Relaxed structures: Ti8CN4

In Ti8CN4, one Ti atom in 16 (site 4 of 4) was replaced by Nb or Hf. All runs used one cell of 26 atoms, in which the atoms and the lattice relaxed.

Ti8CN4 (P-4m2), relaxed in r2SCAN:
{"group": "P-4m2", "cell": {"a": 4.199, "c": 8.617}, "sites": [["C", "1a", 0, 0, 0], ["N", "1b", 0.5, 0.5, 0], ["N", "1d", 0, 0, 0.5], ["N", "2g", 0, 0.5, 0.7507], ["Ti", "2e", 0, 0, 0.2568], ["Ti", "2f", 0.5, 0.5, 0.2402], ["Ti", "2g", 0, 0.5, 0.515], ["Ti", "2g", 0, 0.5, 0.983]]}

Ti8CN4 (P-4m2), relaxed in PBEsol:
{"group": "P-4m2", "cell": {"a": 4.171, "c": 8.556}, "sites": [["C", "1a", 0, 0, 0], ["N", "1b", 0.5, 0.5, 0], ["N", "1d", 0, 0, 0.5], ["N", "2g", 0, 0.5, 0.7502], ["Ti", "2e", 0, 0, 0.2567], ["Ti", "2f", 0.5, 0.5, 0.2394], ["Ti", "2g", 0, 0.5, 0.5154], ["Ti", "2g", 0, 0.5, 0.983]]}

Ti8CN4 (P-4m2), relaxed in r2SCAN+SOC:
{"group": "P-4m2", "cell": {"a": 4.198, "c": 8.619}, "sites": [["C", "1a", 0, 0, 0], ["N", "1b", 0.5, 0.5, 0], ["N", "1d", 0, 0, 0.5], ["N", "2g", 0, 0.5, 0.7507], ["Ti", "2e", 0, 0, 0.2568], ["Ti", "2f", 0.5, 0.5, 0.2401], ["Ti", "2g", 0, 0.5, 0.5152], ["Ti", "2g", 0, 0.5, 0.9829]]}

Ti8CN4 (P-4m2), relaxed in HSE06:
{"group": "P-4m2", "cell": {"a": 4.175, "c": 8.574}, "sites": [["C", "1a", 0, 0, 0], ["N", "1b", 0.5, 0.5, 0], ["N", "1d", 0, 0, 0.5], ["N", "2g", 0, 0.5, 0.751], ["Ti", "2e", 0, 0, 0.2566], ["Ti", "2f", 0.5, 0.5, 0.2395], ["Ti", "2g", 0, 0.5, 0.516], ["Ti", "2g", 0, 0.5, 0.9822]]}

Ti8CN4 (P-4m2), relaxed in HISS:
{"group": "P-4m2", "cell": {"a": 4.159, "c": 8.543}, "sites": [["C", "1a", 0, 0, 0], ["N", "1b", 0.5, 0.5, 0], ["N", "1d", 0, 0, 0.5], ["N", "2g", 0, 0.5, 0.7514], ["Ti", "2e", 0, 0, 0.2562], ["Ti", "2f", 0.5, 0.5, 0.2403], ["Ti", "2g", 0, 0.5, 0.5155], ["Ti", "2g", 0, 0.5, 0.9827]]}

Nb substituting for Ti (site 4 of 4) in Ti8CN4 (P-4m2), 1 in 16, relaxed in r2SCAN:
26
Lattice="-4.1771 4.2387 0 -4.1771 -4.2387 0 4.1771 0 8.6233" pbc="T T T"
C -4.177 -4.227 0.005
C -4.177 -0.012 0.005
Ti -4.177 -2.119 0.139
Ti -4.177 2.119 0.136
N -4.177 -2.119 2.128
Ti -2.091 -2.119 2.065
N -4.177 2.119 2.143
Ti -2.086 2.119 2.065
Ti -4.177 0.005 2.205
Ti 0 -0.005 2.205
Ti -4.177 2.119 4.162
Nb -4.177 -2.119 4.258
N 0 -0.066 4.313
N -4.177 0.066 4.313
Ti -2.089 0 4.455
Ti 2.089 0 4.455
Ti 0 -0.087 6.416
Ti -4.177 0.087 6.416
Ti -2.202 -2.119 6.538
N -2.089 0 6.479
N 2.089 0 6.479
Ti -1.975 2.119 6.538
Ti -2.089 0 8.477
Ti 2.089 0 8.477
N -2.078 2.119 8.616
N 2.078 2.119 8.616

Nb substituting for Ti (site 4 of 4) in Ti8CN4 (P-4m2), 1 in 16, relaxed in PBEsol:
26
Lattice="-4.163 4.1988 0 -4.163 -4.1988 0 4.163 0 8.5632" pbc="T T T"
C -4.163 -4.192 0.001
C -4.163 -0.007 0.001
Ti -4.163 -2.099 0.14
Ti -4.163 2.099 0.14
Ti -2.08 -2.099 2.046
Ti -2.083 2.099 2.046
N -4.163 -2.099 2.113
N -4.163 2.099 2.132
Ti -4.163 0.004 2.192
Ti 0 -0.004 2.192
Ti -4.163 2.099 4.136
Nb -4.163 -2.099 4.205
N 0 -0.056 4.285
N -4.163 0.056 4.285
Ti -2.081 0 4.422
Ti 2.081 0 4.422
Ti 0 -0.066 6.373
N -2.081 0 6.429
N 2.081 0 6.429
Ti -4.163 0.066 6.373
Ti -2.156 -2.099 6.504
Ti -2.007 2.099 6.504
Ti -2.081 0 8.417
Ti 2.081 0 8.417
N -2.075 2.099 8.558
N 2.075 2.099 8.558

Nb substituting for Ti (site 4 of 4) in Ti8CN4 (P-4m2), 1 in 16, relaxed in r2SCAN+SOC:
26
Lattice="-4.1757 4.2397 0 -4.1757 -4.2397 0 4.1757 0 8.6248" pbc="T T T"
C -4.176 -4.228 0.005
C -4.176 -0.012 0.005
Ti -4.176 -2.12 0.14
Ti -4.176 2.12 0.136
N -4.176 -2.12 2.129
Ti -2.09 -2.12 2.065
N -4.176 2.12 2.143
Ti -2.086 2.12 2.065
Ti -4.176 0.005 2.205
Ti 0 -0.005 2.205
Ti -4.176 2.12 4.162
Nb -4.176 -2.12 4.259
N 0 -0.066 4.313
N -4.176 0.066 4.313
Ti -2.088 0 4.457
Ti 2.088 0 4.457
Ti 0 -0.087 6.417
Ti -4.176 0.087 6.417
Ti -2.202 -2.12 6.54
N -2.088 0 6.48
N 2.088 0 6.48
Ti -1.973 2.12 6.54
Ti -2.088 0 8.478
Ti 2.088 0 8.478
N -2.077 2.12 8.617
N 2.077 2.12 8.617

Nb substituting for Ti (site 4 of 4) in Ti8CN4 (P-4m2), 1 in 16, relaxed in HSE06:
26
Lattice="-4.1382 4.2349 0 -4.1382 -4.2349 0 4.1382 0 8.5732" pbc="T T T"
C -4.138 -4.22 0.01
C -4.138 -0.015 0.01
Ti -4.138 -2.117 0.143
Ti -4.138 2.117 0.136
Ti -2.071 -2.117 2.044
Ti -2.067 2.117 2.044
N -4.138 -2.117 2.117
N -4.138 2.117 2.129
Ti -4.138 0.006 2.188
Ti 0 -0.006 2.188
Ti -4.138 2.117 4.131
Nb -4.138 -2.117 4.243
N 0 -0.072 4.286
N -4.138 0.072 4.286
Ti -2.069 0 4.44
Ti 2.069 0 4.44
Ti 0 -0.089 6.379
N -2.069 0 6.443
N 2.069 0 6.443
Ti -4.138 0.089 6.379
Ti -2.205 -2.117 6.501
Ti -1.934 2.117 6.501
Ti -2.069 0 8.422
Ti 2.069 0 8.422
N -2.058 2.117 8.564
N 2.058 2.117 8.564

Nb substituting for Ti (site 4 of 4) in Ti8CN4 (P-4m2), 1 in 16, relaxed in HISS:
26
Lattice="-4.1039 4.2422 0 -4.1039 -4.2422 0 4.1039 0 8.543" pbc="T T T"
C -4.104 -4.224 0.014
C -4.104 -0.019 0.014
Ti -4.104 -2.121 0.136
Ti -4.104 2.121 0.13
Ti -2.056 -2.121 2.037
Ti -2.048 2.121 2.037
N -4.104 -2.121 2.108
N -4.104 2.121 2.121
Ti -4.104 0.008 2.169
Ti 0 -0.008 2.169
Ti -4.104 2.121 4.121
Nb -4.104 -2.121 4.246
N 0 -0.081 4.267
N -4.104 0.081 4.267
Ti -2.052 0 4.425
Ti 2.052 0 4.425
Ti 0 -0.085 6.36
N -2.052 0 6.426
N 2.052 0 6.426
Ti -4.104 0.085 6.36
Ti -2.211 -2.121 6.469
Ti -1.893 2.121 6.469
Ti -2.052 0 8.399
Ti 2.052 0 8.399
N -2.04 2.121 8.533
N 2.04 2.121 8.533

Hf substituting for Ti (site 4 of 4) in Ti8CN4 (P-4m2), 1 in 16, relaxed in r2SCAN:
26
Lattice="-4.185 4.2533 0 -4.185 -4.2533 0 4.185 0 8.6663" pbc="T T T"
C -4.185 -4.246 0.008
C -4.185 -0.007 0.008
Ti -4.185 -2.127 0.137
Ti -4.185 2.127 0.135
Ti -2.095 -2.127 2.05
Ti -2.09 2.127 2.05
N -4.185 -2.127 2.132
N -4.185 2.127 2.148
Ti -4.185 0.013 2.205
Ti 0 -0.013 2.205
Ti -4.185 2.127 4.177
Hf -4.185 -2.127 4.274
N 0 -0.068 4.33
N -4.185 0.068 4.33
Ti -2.092 0 4.489
Ti 2.092 0 4.489
Ti 0 -0.073 6.457
N -2.092 0 6.518
N 2.092 0 6.518
Ti -4.185 0.073 6.457
Ti -2.147 -2.127 6.597
Ti -2.038 2.127 6.597
Ti -2.092 0 8.513
Ti 2.092 0 8.513
N -2.085 2.127 8.662
N 2.085 2.127 8.662

Hf substituting for Ti (site 4 of 4) in Ti8CN4 (P-4m2), 1 in 16, relaxed in PBEsol:
26
Lattice="-4.163 4.2205 0 -4.163 -4.2205 0 4.163 0 8.6043" pbc="T T T"
C -4.163 -4.215 0.006
C -4.163 -0.005 0.006
Ti -4.163 -2.11 0.136
Ti -4.163 2.11 0.135
Ti -2.083 -2.11 2.031
Ti -2.08 2.11 2.031
N -4.163 -2.11 2.119
N -4.163 2.11 2.135
Ti -4.163 0.013 2.19
Ti 0 -0.013 2.19
Ti -4.163 2.11 4.144
Hf -4.163 -2.11 4.241
N 0 -0.067 4.301
N -4.163 0.067 4.301
Ti -2.081 0 4.457
Ti 2.081 0 4.457
Ti 0 -0.065 6.411
Ti -4.163 0.065 6.411
N -2.081 0 6.467
N 2.081 0 6.467
Ti -2.12 -2.11 6.557
Ti -2.043 2.11 6.557
Ti -2.081 0 8.453
Ti 2.081 0 8.453
N -2.076 2.11 8.6
N 2.076 2.11 8.6

Hf substituting for Ti (site 4 of 4) in Ti8CN4 (P-4m2), 1 in 16, relaxed in r2SCAN+SOC:
26
Lattice="-4.1837 4.253 0 -4.1837 -4.253 0 4.1837 0 8.667" pbc="T T T"
C -4.184 -4.245 0.008
C -4.184 -0.008 0.008
Ti -4.184 -2.126 0.137
Ti -4.184 2.126 0.135
Ti -2.095 -2.126 2.049
Ti -2.089 2.126 2.049
N -4.184 -2.126 2.133
N -4.184 2.126 2.148
Ti -4.184 0.013 2.205
Ti 0 -0.013 2.205
Ti -4.184 2.126 4.176
Hf -4.184 -2.126 4.273
N 0 -0.068 4.33
N -4.184 0.068 4.33
Ti -2.092 0 4.491
Ti 2.092 0 4.491
Ti 0 -0.075 6.458
N -2.092 0 6.519
N 2.092 0 6.519
Ti -4.184 0.075 6.458
Ti -2.15 -2.126 6.598
Ti -2.033 2.126 6.598
Ti -2.092 0 8.514
Ti 2.092 0 8.514
N -2.084 2.126 8.662
N 2.084 2.126 8.662

Hf substituting for Ti (site 4 of 4) in Ti8CN4 (P-4m2), 1 in 16, relaxed in HSE06:
26
Lattice="-4.1512 4.2448 0 -4.1512 -4.2448 0 4.1512 0 8.6189" pbc="T T T"
C -4.151 -4.233 0.014
C -4.151 -0.012 0.014
Ti -4.151 -2.122 0.139
Ti -4.151 2.122 0.135
Ti -2.081 -2.122 2.028
Ti -2.07 2.122 2.028
N -4.151 -2.122 2.119
N -4.151 2.122 2.132
Ti -4.151 0.014 2.19
Ti 0 -0.014 2.19
Ti -4.151 2.122 4.139
Hf -4.151 -2.122 4.264
N 0 -0.082 4.303
N -4.151 0.082 4.303
Ti -2.076 0 4.478
Ti 2.076 0 4.478
Ti 0 -0.095 6.421
Ti -4.151 0.095 6.421
N -2.076 0 6.486
N 2.076 0 6.486
Ti -2.169 -2.122 6.565
Ti -1.982 2.122 6.565
Ti -2.076 0 8.46
Ti 2.076 0 8.46
N -2.064 2.122 8.614
N 2.064 2.122 8.614

Hf substituting for Ti (site 4 of 4) in Ti8CN4 (P-4m2), 1 in 16, relaxed in HISS:
26
Lattice="-4.1229 4.2472 0 -4.1229 -4.2472 0 4.1229 0 8.5921" pbc="T T T"
C -4.123 -4.231 0.017
C -4.123 -0.017 0.017
Ti -4.123 -2.124 0.134
Ti -4.123 2.124 0.129
Ti -2.067 -2.124 2.018
Ti -2.056 2.124 2.018
N -4.123 -2.124 2.11
N -4.123 2.124 2.125
Ti -4.123 0.014 2.179
Ti 0 -0.014 2.179
Ti -4.123 2.124 4.132
Hf -4.123 -2.124 4.259
N 0 -0.09 4.287
N -4.123 0.09 4.287
Ti -2.061 0 4.467
Ti 2.061 0 4.467
Ti 0 -0.093 6.404
Ti -4.123 0.093 6.404
Ti -2.187 -2.124 6.538
N -2.061 0 6.471
N 2.061 0 6.471
Ti -1.936 2.124 6.538
Ti -2.061 0 8.438
Ti 2.061 0 8.438
N -2.047 2.124 8.585
N 2.047 2.124 8.585
